Relaxed structures from a DFT study of interstitial W in GaAl7N8 (Cm)

They can include metastable forms and reference structures, such as a clean host or a free molecule. Learned potentials proposed many of the starting structures, and made any amorphous part.

A periodic cell (Al28Ga4N32W, charge +2, atomic moments summing to 1.7 μB), relaxed in r2SCAN:
65
Lattice="-5.0094 -6.2314 -5.3961 5.0094 -6.2314 5.3961 -5.0098 -6.2314 5.3975" pbc="T T T"
Al -4.895 -8.049 -2.585
N -4.483 -6.249 -1.912
N -4.334 -9.512 -1.759
Al -2.453 -9.414 -1.803
Al -2.537 -6.249 -1.833
Al -2.453 -3.084 -1.803
N -2.249 -12.48 0.021
Ga -5.08 -9.365 0.006
N -1.919 -9.366 -0.015
N -7.006 -9.339 -0.043
Al -0.023 -9.344 -0.009
Ga -0.042 -6.251 -0.015
N -1.996 -6.249 -0.04
Al -0.023 -3.155 -0.009
N -1.92 -3.133 -0.014
Al -2.688 -10.831 0.838
N -4.415 -7.779 0.846
Al -7.484 -10.863 0.924
N -4.538 -10.942 0.941
Al -2.523 -7.809 0.856
N 0.599 -7.823 0.892
Al -2.523 -4.689 0.856
N 0.599 -4.677 0.892
N 0.636 -10.788 0.992
N 0.635 -1.708 0.992
W -0.789 -12.481 1.517
N -1.884 -14.05 2.647
N -1.884 -10.91 2.646
Al -5.02 -7.819 2.619
N -1.881 -7.846 2.638
N -1.88 -4.65 2.638
N -6.949 -14.05 2.715
Al -5.058 -14.041 2.726
N -6.95 -10.911 2.715
Al -5.058 -10.92 2.727
Al 0.002 -7.777 2.66
Al 0.002 -4.72 2.661
Al 0.114 -10.679 2.812
N -4.263 -6.248 3.302
Al -2.37 -6.248 3.437
N -4.417 -12.481 3.545
N -4.439 -15.612 3.578
Al -2.54 -15.608 3.556
Al -2.549 -12.48 3.618
Al -2.54 -9.351 3.556
N -4.439 -9.349 3.577
N 0.675 -9.216 3.637
N 0.531 -6.249 3.582
Al 2.458 -6.249 3.575
Ga -4.378 -6.245 5.103
N -1.919 -12.48 5.369
Al -0.03 -12.48 5.352
N -1.998 -9.388 5.353
Ga -0.071 -9.362 5.402
N -2.052 -6.247 5.354
Al -0.033 -6.249 5.382
N 0.594 -10.949 6.241
Al 2.321 -7.899 6.235
Al -2.529 -14.016 6.279
Al -2.529 -10.944 6.278
Al -2.476 -7.863 6.319
N 0.471 -7.786 6.337
Al -0.011 -10.909 8.014
N -1.897 -14.009 8.068
N -1.897 -10.951 8.068

A periodic cell (Al28Ga4N32W, charge +1, atomic moments summing to 0.9 μB), relaxed in r2SCAN:
65
Lattice="-5.0094 -6.2314 -5.3961 5.0094 -6.2314 5.3961 -5.0098 -6.2314 5.3975" pbc="T T T"
Al -4.991 -7.757 -2.726
Al -2.422 -9.293 -1.793
N -4.304 -9.198 -1.758
N -4.459 -6.223 -1.832
Al -2.546 -6.223 -1.838
Al -2.423 -3.151 -1.793
N -6.904 -12.453 0.002
Ga -0.012 -12.454 0.002
N -6.972 -9.346 -0.022
Ga -5.04 -9.325 0.016
N -1.883 -9.345 -0.004
Al -4.957 -6.222 0.001
N -2.292 -6.222 -0.032
N -1.883 -3.099 -0.004
Al -2.607 -7.843 0.847
Al -2.606 -4.6 0.848
Al -7.507 -10.902 0.892
N -4.384 -10.921 0.859
Al -2.493 -10.891 0.877
N 0.627 -10.879 0.904
N 0.628 -1.565 0.904
N 0.674 -7.918 0.99
N -4.473 -7.77 0.961
N 0.675 -4.525 0.988
W -0.791 -6.216 1.613
Al -4.99 -14.032 2.622
Al -4.989 -10.874 2.622
N -6.874 -13.988 2.674
N -1.864 -14.042 2.662
N -6.874 -10.919 2.675
N -1.863 -10.865 2.662
Al 0.019 -10.92 2.671
Al -5.019 -7.784 2.732
N -1.871 -7.815 2.703
N -1.873 -4.627 2.705
Al 0.148 -8.004 2.815
Al 0.148 -4.444 2.813
N -4.241 -12.453 3.318
Al -2.347 -12.453 3.51
N 0.57 -6.222 3.538
Al -2.514 -15.554 3.578
N -4.415 -15.549 3.593
N 0.705 -9.48 3.64
N -4.414 -9.358 3.593
Al -2.513 -9.353 3.577
N -4.392 -6.222 3.564
Al -2.526 -6.221 3.645
Al 2.505 -6.222 3.583
Ga -4.613 -12.451 5.074
Al -4.998 -15.583 5.404
N -1.936 -12.454 5.378
Ga -0.031 -9.351 5.414
Al -4.998 -9.323 5.403
N -1.962 -9.329 5.374
Al -0.001 -6.222 5.369
N 3.046 -6.222 5.379
Al -2.457 -14.033 6.319
Al -2.455 -10.874 6.317
Al -2.498 -7.773 6.287
N 0.626 -7.754 6.255
Al 2.517 -7.784 6.273
N 0.537 -10.906 6.357
N -1.903 -14.018 8.122
N -1.904 -10.889 8.122
Al -0.01 -10.891 8.128

A periodic cell (Al28Ga4N32W, charge -2), relaxed in r2SCAN:
65
Lattice="-5.0094 -6.2314 -5.3961 5.0094 -6.2314 5.3961 -5.0098 -6.2314 5.3975" pbc="T T T"
Al -5.026 -7.805 -2.652
N -4.382 -9.344 -1.835
Al -2.491 -9.345 -1.788
N -4.477 -6.25 -1.812
Al -2.586 -6.088 -1.754
Al -1.785 -3.118 -1.823
N -1.921 -12.447 -0.006
N -6.97 -9.346 0.006
Ga -5.026 -9.345 -0.017
N -1.89 -9.343 0.022
N -1.926 -6.239 -0.006
Al 0.021 -9.345 0.065
N -1.692 -3.111 0.113
N -4.385 -10.947 0.834
Al -2.518 -10.915 0.849
Al -2.52 -7.773 0.849
N -4.387 -7.742 0.834
Al -7.501 -10.921 0.897
N 0.632 -10.928 0.875
N 0.63 -7.76 0.874
Al -2.394 -4.69 0.922
N 0.531 -4.732 0.988
N 0.536 -1.497 0.987
N -6.791 -10.96 2.616
Al -4.933 -11.002 2.599
Al -0.09 -11.018 2.617
Al -4.934 -7.69 2.6
Al -0.094 -7.665 2.613
Al -5.068 -14.071 2.714
N -1.997 -10.938 2.661
N -1.998 -7.75 2.661
Al -0.02 -4.651 2.745
N -1.883 -14.036 2.761
N -7.011 -13.924 2.803
N -1.887 -4.652 2.759
N 0.359 -9.34 2.984
N -4.598 -9.345 3.475
Al -2.558 -9.345 3.526
Al -2.543 -15.576 3.609
N -4.38 -12.488 3.555
Al -2.51 -12.486 3.608
Al 2.424 -6.375 3.644
N -4.379 -6.204 3.556
Al -2.509 -6.203 3.609
N 0.533 -6.205 3.582
N -4.42 -15.577 3.687
W 1.04 -9.338 4.652
Ga -5.028 -12.465 5.346
N -1.901 -12.422 5.408
Al 0.027 -12.368 5.384
Al -4.705 -9.346 5.444
N -2.632 -9.349 5.353
N -1.898 -6.271 5.408
Al 0.031 -6.323 5.383
Ga -0.67 -9.352 6.211
Al -2.493 -14.004 6.294
Al 2.621 -7.763 6.32
Al -2.618 -10.97 6.386
N 0.779 -11.041 6.44
Al -2.61 -7.728 6.385
N 0.788 -7.643 6.441
N -1.782 -13.968 8.014
Al -0.058 -10.854 8.116
N -2.002 -10.999 8.198
Ga -0.015 -12.457 10.745

A periodic cell (Al28Ga4N32W, charge +4, atomic moments summing to 1.7 μB), relaxed in r2SCAN:
65
Lattice="-5.0094 -6.2314 -5.3961 5.0094 -6.2314 5.3961 -5.0098 -6.2314 5.3975" pbc="T T T"
Al -5.015 -7.76 -2.6
N -4.363 -9.332 -1.786
Al -2.474 -3.083 -1.778
Al -2.477 -9.32 -1.731
N -4.4 -6.2 -1.74
Al -2.509 -6.204 -1.724
N -2.17 -12.435 0.029
N -6.943 -9.355 0.025
Ga -5.022 -9.256 0.018
Al -4.985 -6.25 0.045
N -1.911 -3.121 0.023
Al -0.016 -3.096 0.039
W -4.452 -12.37 0.063
Ga -0.024 -12.432 0.057
N -1.846 -9.298 0.058
N -1.9 -6.222 0.056
N 0.688 -7.798 0.817
Al -7.492 -10.893 0.941
Al -2.469 -7.757 0.939
Al -2.435 -4.683 0.943
N 0.644 -4.6 0.924
N 0.61 -10.862 0.958
Al -2.397 -10.782 0.994
N -4.351 -7.738 0.985
N 0.525 -1.56 0.985
N -4.339 -10.737 1.068
Al 0.169 -7.779 2.515
N -6.943 -10.894 2.738
Al -5.02 -7.779 2.728
N -1.875 -4.623 2.728
Al 0.009 -4.597 2.688
N -6.91 -13.988 2.785
Al -5.025 -14.014 2.793
N -1.882 -14.001 2.768
Al -5.07 -10.872 2.798
N -1.86 -10.893 2.754
Al 0.028 -10.89 2.755
N -1.835 -7.757 2.845
N -4.373 -12.43 3.545
N 0.664 -6.224 3.469
Al 2.599 -6.198 3.507
N -4.396 -15.576 3.609
Al -2.503 -15.547 3.63
Al -2.479 -12.45 3.634
Al -2.629 -9.444 3.572
N 0.581 -9.252 3.626
N -4.463 -6.209 3.618
Al -2.614 -6.074 3.571
N -4.456 -9.318 3.652
Al -1.105 -7.769 4.567
Al -4.961 -15.57 5.389
Ga -4.976 -12.418 5.381
N -1.871 -12.413 5.428
N -1.906 -9.226 5.396
N -1.88 -6.288 5.404
Ga 0.181 -9.545 5.507
Al -2.446 -13.998 6.279
Al -2.487 -10.876 6.325
N 0.685 -11.029 6.415
N 0.665 -7.878 6.394
Al 2.603 -7.855 6.395
Al -2.64 -7.756 6.509
N -1.897 -14.012 8.094
Al -0.009 -10.873 8.145
N -1.881 -10.841 8.105

A periodic cell (Al28Ga4N32W, charge +2, atomic moments summing to 1.7 μB), relaxed in r2SCAN:
65
Lattice="-5.0094 -6.2314 -5.3961 5.0094 -6.2314 5.3961 -5.0098 -6.2314 5.3975" pbc="T T T"
Al -4.98 -7.751 -2.721
Al -2.424 -9.289 -1.79
N -4.449 -6.223 -1.801
Al -2.524 -6.222 -1.808
Al -2.424 -3.155 -1.79
N -4.305 -9.19 -1.745
Ga -0.011 -12.454 0.001
N -6.978 -9.361 -0.029
Al 0.006 -9.359 0.006
Ga -5.051 -9.336 0.02
N -1.89 -9.337 -0.001
N -2.22 -6.222 0.034
N -1.891 -3.107 -0.001
Al 0.006 -3.085 0.005
Al -7.51 -10.915 0.896
N -4.386 -10.922 0.859
Al -2.493 -10.894 0.87
N 0.627 -10.88 0.907
Al -2.659 -7.872 0.852
Al -2.659 -4.571 0.853
N 0.627 -1.565 0.907
N 0.663 -7.912 1.005
N -4.508 -7.761 0.956
N 0.663 -4.532 1.004
W -0.762 -6.22 1.538
Al -4.992 -14.025 2.629
Al -4.991 -10.881 2.63
N -1.853 -14.05 2.653
N -6.877 -13.982 2.686
N -6.877 -10.924 2.686
N -1.853 -10.856 2.653
Al 0.029 -10.926 2.676
Al -5.03 -7.782 2.741
N -1.855 -7.793 2.662
N -1.856 -4.65 2.662
Al 0.146 -8.024 2.827
Al 0.145 -4.421 2.825
N -4.234 -12.453 3.314
Al -2.341 -12.453 3.458
N 0.554 -6.222 3.5
N -4.412 -15.553 3.592
Al -2.513 -15.555 3.57
N -4.411 -9.354 3.591
Al -2.512 -9.351 3.57
N -4.389 -6.222 3.561
Al -2.523 -6.222 3.634
Al 2.501 -6.221 3.578
N 0.705 -9.487 3.652
Ga -4.374 -12.454 5.109
N -2.013 -12.454 5.369
Al -0.005 -12.454 5.397
N -1.969 -9.315 5.367
Ga -0.042 -9.341 5.417
N -1.892 -6.222 5.384
Al -0.002 -6.222 5.367
N 3.043 -6.221 5.37
Al -2.448 -14.065 6.331
Al -2.448 -10.842 6.33
Al -2.5 -7.76 6.292
N 0.623 -7.753 6.254
Al 2.516 -7.781 6.266
N 0.501 -10.916 6.353
N -1.913 -14.022 8.124
N -1.913 -10.884 8.124
Al -0.021 -10.893 8.137

A periodic cell (Al28Ga4N32W), relaxed in r2SCAN:
65
Lattice="-5.0094 -6.2314 -5.3961 5.0094 -6.2314 5.3961 -5.0098 -6.2314 5.3975" pbc="T T T"
Al -4.997 -7.765 -2.736
N -4.48 -6.221 -1.88
Al -2.569 -6.222 -1.858
Al -2.423 -9.293 -1.79
N -4.3 -9.196 -1.759
Al -2.425 -3.151 -1.79
Ga -0.005 -12.454 -0.004
N -6.967 -9.341 -0.015
Ga -5.04 -9.327 0.013
N -1.885 -9.347 0.001
Al 0.013 -9.33 0.017
Al -4.785 -6.221 0.015
N -2.551 -6.222 -0.043
N -1.886 -3.095 0
Al 0.012 -3.116 0.02
N -4.384 -10.928 0.848
Al -7.507 -10.9 0.882
Al -2.493 -10.893 0.879
N 0.628 -10.877 0.894
Al -2.603 -7.844 0.875
Al -2.602 -4.599 0.874
N 0.627 -1.567 0.894
N 0.708 -7.936 1.01
N -4.474 -7.816 0.999
N 0.706 -4.511 1.014
W -0.807 -6.237 1.568
Al -4.977 -14.025 2.613
Al -4.978 -10.881 2.615
N -6.866 -13.984 2.671
N -1.865 -14.042 2.661
N -6.867 -10.921 2.671
N -1.865 -10.864 2.662
Al 0.012 -10.909 2.659
N -1.86 -7.849 2.737
N -1.855 -4.598 2.735
Al 0.114 -8.001 2.796
Al -5.022 -7.796 2.75
Al 0.117 -4.438 2.802
N -4.198 -12.454 3.287
Al -2.313 -12.453 3.541
N 0.565 -6.221 3.521
N -4.415 -15.532 3.605
Al -2.512 -15.547 3.589
N 0.706 -9.475 3.634
N -4.418 -9.374 3.607
Al -2.516 -9.363 3.592
N -4.386 -6.222 3.559
Al -2.515 -6.222 3.6
Al 2.496 -6.221 3.582
Ga -4.717 -12.453 5.011
N -1.866 -12.453 5.389
N -1.958 -9.335 5.383
Ga -0.031 -9.348 5.408
N -1.901 -6.222 5.384
Al -0.008 -6.221 5.35
N 3.051 -6.221 5.379
N 0.625 -7.746 6.242
Al -2.438 -14.01 6.32
Al -2.44 -10.897 6.321
Al -2.498 -7.776 6.279
Al 2.516 -7.78 6.275
N 0.537 -10.858 6.394
N -1.897 -14.017 8.137
N -1.895 -10.889 8.137
Al -0.011 -10.879 8.146

A periodic cell (Al56Ga8N64W, charge +4, atomic moments summing to 1.7 μB), relaxed in r2SCAN:
129
Lattice="-10.0192 -6.2314 0.0014 10.0192 -6.2314 -0.0014 -0.0004 -6.2314 10.7936" pbc="T T T"
N -1.939 -9.356 0.001
N -2.012 -3.129 0.089
Al -2.703 -4.816 0.818
Al -2.555 -10.882 0.907
N 0.586 -10.886 0.929
Al 2.483 -10.893 0.906
N -4.449 -7.755 0.914
Al -2.53 -7.817 0.901
N 0.59 -7.815 0.924
Al 2.482 -7.811 0.898
N 5.561 -7.754 0.924
Al 7.387 -7.694 0.856
N -4.511 -4.719 0.912
Al 2.676 -4.742 0.856
N 5.512 -4.699 0.926
N 0.682 -4.641 0.922
Al -7.443 -7.7 0.959
N 0.605 -1.632 0.984
W -0.85 -3.285 1.705
N -2.007 -4.601 2.646
N -1.934 -10.907 2.693
N 3.097 -10.894 2.694
Al 4.976 -10.901 2.711
Al -0.026 -10.845 2.701
Al -4.985 -7.761 2.715
N -1.921 -7.78 2.692
Al -0.018 -7.8 2.699
N 3.114 -7.83 2.681
Al 4.983 -7.804 2.698
N 8.164 -7.844 2.668
N -6.901 -7.737 2.725
N 2.946 -4.7 2.737
Al 4.992 -4.683 2.732
Al 0.148 -13.807 2.823
Al 0.891 -4.795 2.792
N 0.635 -3.076 3.49
Al -2.509 -12.44 3.613
Al 2.54 -12.395 3.635
Al 2.497 -9.364 3.605
N -4.464 -9.35 3.596
Al -2.532 -9.341 3.603
N 0.608 -9.329 3.56
N 5.553 -9.339 3.611
N -4.376 -6.208 3.558
Al -2.49 -6.234 3.603
N 5.613 -6.246 3.552
N 0.636 -12.332 3.666
Al 7.385 -9.338 3.713
Al -7.405 -9.249 3.658
Al 2.598 -6.398 3.697
N 0.686 -6.333 3.657
Ga -0.011 -15.582 5.422
Ga -4.973 -12.463 5.434
N -1.903 -12.465 5.389
N 3.074 -12.465 5.407
Ga 5.023 -12.46 5.409
Al -0.001 -12.431 5.444
N -6.904 -9.34 5.42
Al -4.988 -9.34 5.427
N -1.96 -9.343 5.39
Ga -0.003 -9.337 5.4
N 3.089 -9.344 5.403
Al 4.983 -9.345 5.424
N 8.079 -9.347 5.406
N -1.888 -6.222 5.382
Al 0.006 -6.238 5.416
N 3.104 -6.233 5.439
Al -2.491 -14.014 6.314
N 0.616 -13.986 6.304
Al 2.515 -14.014 6.318
Al -7.497 -10.901 6.318
N -4.382 -10.865 6.331
Al -2.494 -10.895 6.31
N 0.619 -10.923 6.327
Al 2.507 -10.911 6.291
N 5.641 -10.866 6.306
Al 7.522 -10.916 6.306
N -4.38 -7.814 6.325
Al -2.492 -7.786 6.303
Al 2.507 -7.787 6.306
N 5.649 -7.831 6.312
N 0.62 -7.748 6.32
N 0.626 -4.702 6.303
Al -4.978 -14 8.079
N -1.899 -14.021 8.097
Al -0.001 -14.025 8.095
N 3.112 -14.036 8.098
N -6.91 -10.894 8.104
Al -5.012 -10.895 8.103
N -1.884 -10.903 8.113
Al 0.006 -10.911 8.085
N 3.153 -10.941 8.068
Al 5.042 -10.927 8.074
N 8.119 -10.912 8.092
Al -5.007 -7.797 8.095
N -1.885 -7.798 8.114
Al 0.003 -7.779 8.077
N 3.154 -7.754 8.071
Al -0.001 -4.673 8.093
Al 2.619 -9.345 8.806
N 0.701 -9.343 8.864
N 5.605 -9.349 8.949
Al -2.496 -15.583 8.984
N 0.574 -15.581 8.993
Al 2.476 -15.58 8.982
Al -7.508 -12.451 8.976
N -4.416 -12.453 8.996
Al -2.52 -12.47 8.962
N 0.623 -12.456 8.96
Al 2.519 -12.482 8.963
N 5.611 -12.472 8.989
Al 7.504 -12.463 8.967
Al -2.491 -9.351 8.982
N -4.377 -9.346 8.973
N 0.615 -6.242 8.967
Al 0.872 -9.332 10.63
Al -0.021 -15.585 10.786
N 3.016 -15.582 10.783
Ga 4.948 -15.575 10.769
N -6.953 -12.451 10.785
Al -5.064 -12.472 10.759
N -1.976 -12.496 10.774
Ga -0.036 -12.501 10.765
N 3.103 -12.503 10.767
Al 4.994 -12.48 10.757
N 8.029 -12.44 10.789
Ga 9.975 -12.44 10.772
N 2.888 -9.324 10.754
Ga 5.009 -9.328 10.762

A periodic cell (Al56Ga8N64W, charge +2, atomic moments summing to 1.7 μB), relaxed in r2SCAN:
129
Lattice="-10.0192 -6.2314 0.0014 10.0192 -6.2314 -0.0014 -0.0004 -6.2314 10.7936" pbc="T T T"
N -1.923 -9.347 0.002
Al -0.008 -9.347 0.002
N 3.041 -9.347 -0.001
N -2.181 -3.116 0.04
Al -2.527 -10.881 0.91
N 0.603 -10.864 0.936
Al 2.502 -10.889 0.914
N -4.447 -7.767 0.926
Al -2.527 -7.813 0.91
N 0.603 -7.829 0.937
Al 2.502 -7.805 0.914
N 5.536 -7.727 0.937
Al 7.37 -7.693 0.862
Al -2.649 -4.771 0.863
N -4.483 -4.735 0.938
N 5.572 -4.696 0.925
Al -7.437 -7.693 0.969
Al 2.583 -4.77 0.968
N 0.672 -4.721 0.983
N 0.672 -1.511 0.982
W -0.79 -3.117 1.575
Al -4.996 -10.91 2.731
N -1.91 -10.892 2.702
Al -0.008 -10.855 2.711
N 3.108 -10.894 2.709
Al 4.991 -10.907 2.718
N -6.905 -7.767 2.745
Al -4.996 -7.785 2.731
N -1.909 -7.803 2.702
Al -0.007 -7.839 2.712
N 3.108 -7.8 2.709
Al 4.991 -7.788 2.718
N 8.152 -7.748 2.684
N -1.868 -4.716 2.686
N 3.115 -4.696 2.744
Al 0.133 -13.788 2.827
Al 0.132 -4.906 2.827
N 0.592 -3.116 3.484
Al -2.493 -12.438 3.611
Al 2.549 -12.414 3.641
Al -7.483 -9.347 3.608
N -4.422 -9.347 3.611
Al -2.518 -9.347 3.614
N 0.624 -9.347 3.587
Al 2.513 -9.347 3.615
N 5.609 -9.347 3.591
Al 7.484 -9.347 3.62
Al -2.493 -6.257 3.611
Al 2.549 -6.28 3.641
N -4.38 -6.225 3.57
N 5.64 -6.238 3.569
N 0.652 -12.33 3.693
N 0.653 -6.364 3.693
Ga -4.994 -12.459 5.418
N -1.895 -12.454 5.402
N 3.078 -12.464 5.42
N -6.927 -9.347 5.4
Al -5.009 -9.347 5.413
N -1.951 -9.347 5.406
Ga 0.002 -9.347 5.422
N 3.117 -9.347 5.408
Al 5.022 -9.347 5.403
N 8.074 -9.347 5.385
Ga 10.01 -9.347 5.399
Ga -4.994 -6.234 5.418
N -1.895 -6.24 5.402
N 3.078 -6.23 5.419
Al 0.003 -12.428 5.459
Al 0.003 -6.266 5.458
Al -2.49 -14.015 6.3
N 0.612 -13.989 6.313
Al 2.51 -14.023 6.311
Al -7.51 -10.902 6.312
N -4.393 -10.868 6.331
Al -2.502 -10.899 6.318
Al 2.52 -10.907 6.303
N 5.646 -10.869 6.313
Al 7.53 -10.911 6.298
N -4.393 -7.826 6.33
Al -2.502 -7.796 6.318
Al 2.52 -7.787 6.303
N 5.646 -7.825 6.313
N 0.612 -4.705 6.312
N 0.63 -10.926 6.351
N 0.63 -7.768 6.351
Al -0.002 -17.132 8.1
Al -4.975 -14.002 8.085
N -1.903 -14.021 8.095
Al -0.002 -14.025 8.1
N 3.1 -14.028 8.1
Al 4.998 -14.027 8.1
N -6.919 -10.898 8.102
Al -5.021 -10.899 8.101
N -1.89 -10.9 8.114
Al 0.003 -10.906 8.108
N 3.156 -10.936 8.08
Al 5.044 -10.924 8.083
N 8.116 -10.905 8.093
N -1.89 -7.795 8.114
Al 0.003 -7.788 8.108
N 3.156 -7.759 8.081
Al 2.616 -9.347 8.844
N 0.711 -9.347 8.89
Al -2.497 -15.579 8.993
N 0.582 -15.579 8.999
Al 2.489 -15.579 8.995
Al -7.505 -12.454 8.987
N -4.414 -12.454 8.998
Al -2.514 -12.464 8.977
N 0.618 -12.462 8.968
Al 2.514 -12.473 8.986
N 5.606 -12.472 8.996
Al 7.505 -12.463 8.976
N -4.411 -9.347 8.954
Al -2.517 -9.347 8.998
N 5.603 -9.347 8.964
N 0.617 -6.233 8.967
Al 0.858 -9.348 10.678
Ga -0.031 -18.661 10.787
Ga 4.996 -15.578 10.788
Al -5.036 -12.469 10.777
N -1.98 -12.494 10.785
Ga -0.031 -12.496 10.787
N 3.094 -12.483 10.787
Al 4.983 -12.457 10.776
N -6.925 -12.443 10.789
N 8.039 -12.433 10.784
N 2.88 -9.347 10.789
Ga 4.987 -9.347 10.787

A periodic cell (Al56Ga8N64W), relaxed in r2SCAN:
129
Lattice="-10.0192 -6.2314 0.0014 10.0192 -6.2314 -0.0014 -0.0004 -6.2314 10.7936" pbc="T T T"
Ga -4.992 -9.355 0.008
N -1.88 -9.359 0.011
Al 0.026 -9.361 0.005
N 3.052 -9.359 0.011
N -6.881 -6.245 0.015
Al -4.98 -6.239 0.008
N -1.937 -6.234 0.003
N 3.11 -6.234 0.011
Al 5.018 -6.236 0.005
N 8.057 -6.249 0.003
Ga -5.012 -3.128 0.007
N -1.895 -3.111 0.005
Al 0.01 -3.11 0.009
N 3.08 -3.118 0.014
Ga -0.011 -0.024 0.011
Al -2.479 -10.912 0.903
N 0.624 -10.918 0.882
Al 2.511 -10.944 0.886
Al -7.491 -7.792 0.917
N -4.372 -7.764 0.929
Al -2.479 -7.799 0.901
N 0.605 -7.807 0.889
Al 2.483 -7.792 0.909
N 5.613 -7.765 0.931
Al 7.508 -7.8 0.911
N -4.354 -4.712 0.906
Al -2.476 -4.672 0.896
Al 2.513 -4.661 0.884
N 5.654 -4.714 0.915
N 0.624 -4.624 0.912
N 0.63 -1.599 0.935
N 3.242 -11.075 2.625
N 3.197 -4.564 2.64
Al 0.021 -10.959 2.652
Al -4.944 -10.881 2.688
N -1.888 -10.915 2.704
N -6.877 -7.797 2.705
Al -4.979 -7.796 2.708
N -1.892 -7.809 2.696
Al -0.015 -7.825 2.676
N 3.096 -7.775 2.719
Al 5.012 -7.787 2.706
N 8.115 -7.798 2.703
Al -4.912 -4.735 2.683
N -1.908 -4.663 2.7
Al -0.006 -4.63 2.682
Al 0 -1.565 2.701
N 0.836 -9.481 3.24
Al 2.702 -9.576 3.439
N 0.643 -6.097 3.523
Al 2.567 -6.018 3.48
Al -2.486 -12.469 3.599
N 0.602 -12.49 3.595
Al 2.507 -12.512 3.596
Al -2.497 -9.354 3.599
N 5.581 -9.362 3.597
Al -7.491 -9.314 3.603
N -4.39 -9.347 3.61
Al 7.5 -9.348 3.595
N -4.333 -6.261 3.582
Al -2.445 -6.247 3.608
N 5.63 -6.23 3.56
N 0.633 -3.095 3.558
W 1.564 -7.858 4.532
Ga -0.006 -15.567 5.39
N -1.912 -12.472 5.4
Al 0 -12.455 5.395
N 3.051 -12.468 5.4
N -6.908 -9.353 5.405
Al -4.998 -9.353 5.406
N -2.004 -9.37 5.417
N 3.105 -9.369 5.417
Al 5.014 -9.359 5.41
Ga -0.079 -9.313 5.391
N 8.05 -9.348 5.393
Ga -5.009 -6.238 5.402
N -1.907 -6.236 5.421
Al -0.022 -6.228 5.441
N 3.034 -6.237 5.385
Ga 5.009 -6.237 5.394
Al -2.5 -14.024 6.309
N 0.613 -13.978 6.317
Al 2.505 -14.029 6.309
Al -7.54 -10.902 6.314
N -4.411 -10.889 6.329
Al -2.515 -10.93 6.32
N 0.584 -10.924 6.315
Al 2.476 -10.906 6.309
N 5.624 -10.879 6.327
Al 7.521 -10.909 6.313
N -4.4 -7.827 6.334
Al -2.509 -7.79 6.321
N 5.61 -7.827 6.338
N 0.597 -4.67 6.324
Al 2.683 -7.765 6.585
N 0.817 -7.557 6.588
N -1.897 -14.023 8.103
Al 0.009 -14.017 8.096
N 3.11 -14.03 8.104
Al -10.003 -10.918 8.111
N -6.909 -10.914 8.108
Al -5.007 -10.913 8.111
N -1.893 -10.904 8.104
Al 0.006 -10.893 8.098
N 3.11 -10.905 8.105
Al 5.015 -10.909 8.105
N 8.134 -10.925 8.102
Al -5.011 -7.798 8.108
N -1.89 -7.792 8.111
Al -4.911 -14.032 8.163
Al 0.017 -7.771 8.174
N 3.243 -7.805 8.283
N 0.628 -12.455 8.946
Al -2.452 -15.599 9.006
N 0.596 -15.575 8.991
Al 2.495 -15.584 8.997
Al -7.493 -12.458 9.042
N -4.374 -12.451 9.011
Al -2.482 -12.457 9.001
Al 2.52 -12.468 8.999
N 5.6 -12.471 8.998
Al 7.506 -12.471 8.996
N -4.386 -9.353 8.964
N 0.609 -9.353 9.023
Al 2.51 -9.368 9.035
N 5.681 -9.378 8.976
Al -2.489 -9.349 9.002
N 0.638 -6.216 9.015
Ga 0.011 -12.451 10.786
